Relaxed structures from a DFT study of the reaction O-H* + WF6 → O-WF5* + HF (first ligand exchange) on amorphous InGaZnO4 with 6.9 OH per nm²

They can include metastable forms and reference structures, such as a clean host or a free molecule. Learned potentials proposed many of the starting structures, and made any amorphous part.

A slab (F5Ga12H13In12O55WZn12), relaxed in r2SCAN+rVV10 with the first 49 atoms held:
110
Lattice="10.829 0 0 0.3179 10.7511 0 0 0 27.5" pbc="T T F"
H 6.159 1.301 6.038
H 9.985 6.903 6
O 6.706 1.677 6.732
H 1.832 8.44 6.737
O 10.09 6.826 6.95
O 8.868 9.608 7.05
H 6.772 5.285 7.134
O 2.513 8.651 7.381
H 3.297 10.146 7.561
Zn 3.717 7.121 7.902
Zn 6.086 3.032 8.03
O 6.423 4.947 7.963
O 2.601 5.678 8.016
In 7.698 0.346 8.124
Zn 0.766 6.134 8.088
Ga 9.493 8.29 8.071
O 3.888 10.652 8.162
O 5.386 7.717 8.442
O 4.489 2.702 9.114
O 0.259 7.92 9.051
O 1.716 3.176 9.243
Zn 1.709 9.127 9.236
Ga 4.83 9.322 9.173
O 7.258 2.042 9.269
In 2.622 1.39 9.402
H 9.552 5.044 9.396
O 10.501 5.272 9.447
O 8.415 7.617 9.45
O 6.345 10.305 9.376
In 3.377 4.463 9.578
In 6.727 6.307 9.645
O 9.246 10.39 9.787
O 0.994 0.127 9.881
O 3.435 8.628 10.243
In 5.629 1.426 10.6
O 8.09 4.944 10.619
O 4.987 5.459 10.582
Ga 10.218 0.599 10.681
O 9.913 2.411 10.734
Zn 8.079 2.971 10.749
In 10.23 7.105 10.838
In 7.68 9.351 10.783
In 0.573 3.853 10.89
O 3.678 0.929 11.12
O 2.184 5.177 11.183
Zn 4.381 7.154 11.381
O 6.286 7.765 11.385
O 6.467 2.804 11.964
Zn 2.419 8.978 11.968
O 0.557 8.51 11.887
O 6.582 0.073 11.969
O 1.543 2.363 12.114
O 10.397 5.543 12.212
Zn 5.665 4.564 12.295
Ga 8.678 4.978 12.432
O 9.958 0.345 12.523
O 8.756 8.312 12.481
Ga 2.901 1.187 12.871
O 3.303 7.314 12.902
Ga 7.092 7.531 13.06
Ga 10.273 9.343 13.094
O 8.909 3.314 13.213
O 7.188 5.711 13.222
In 2.323 5.415 13.279
O 3.078 10.095 13.323
In 10.755 2.183 13.442
In 6.542 1.268 13.594
O 4.253 4.575 13.645
O 4.459 1.659 13.871
O 6.025 8.412 14.232
Zn 4.109 8.592 14.17
O 1.614 1.306 14.434
O 0.937 4.04 14.52
Ga 4.732 3.244 14.792
O 10.793 9.595 14.845
O 1.412 6.532 14.882
O 7.474 0.006 14.998
O 6.608 2.935 15.022
Ga 8.405 3.363 15.017
Zn 1.912 10.268 15.188
H 1.924 7.244 15.326
O 9.741 2.122 15.444
O 9.103 4.96 15.593
Ga 6.916 9.262 15.615
Zn 9.233 0.318 15.728
O 2.916 8.658 15.745
Ga 0.257 5.324 15.77
O 8.263 8.042 15.937
In 1.502 2.518 16.091
O 3.598 3.054 16.259
F 5.339 5.373 16.405
Zn 10.307 8.495 16.356
H 3.461 8.81 16.53
Ga 8.61 6.402 16.601
O 5.612 9.558 16.833
O 1.436 0.631 16.993
H 3.731 3.679 16.988
O 10.405 6.703 16.958
H 5.563 10.478 17.109
O 0.8 4.162 17.212
O 10.04 10.146 17.398
H 0.661 0.386 17.52
O 7.357 5.955 17.917
H 1.265 4.551 17.959
H 9.394 10.098 18.108
F 6.124 3.609 18.175
W 5.699 5.417 18.257
F 3.881 4.77 18.366
F 4.946 7.093 18.373
F 5.838 5.35 20.091
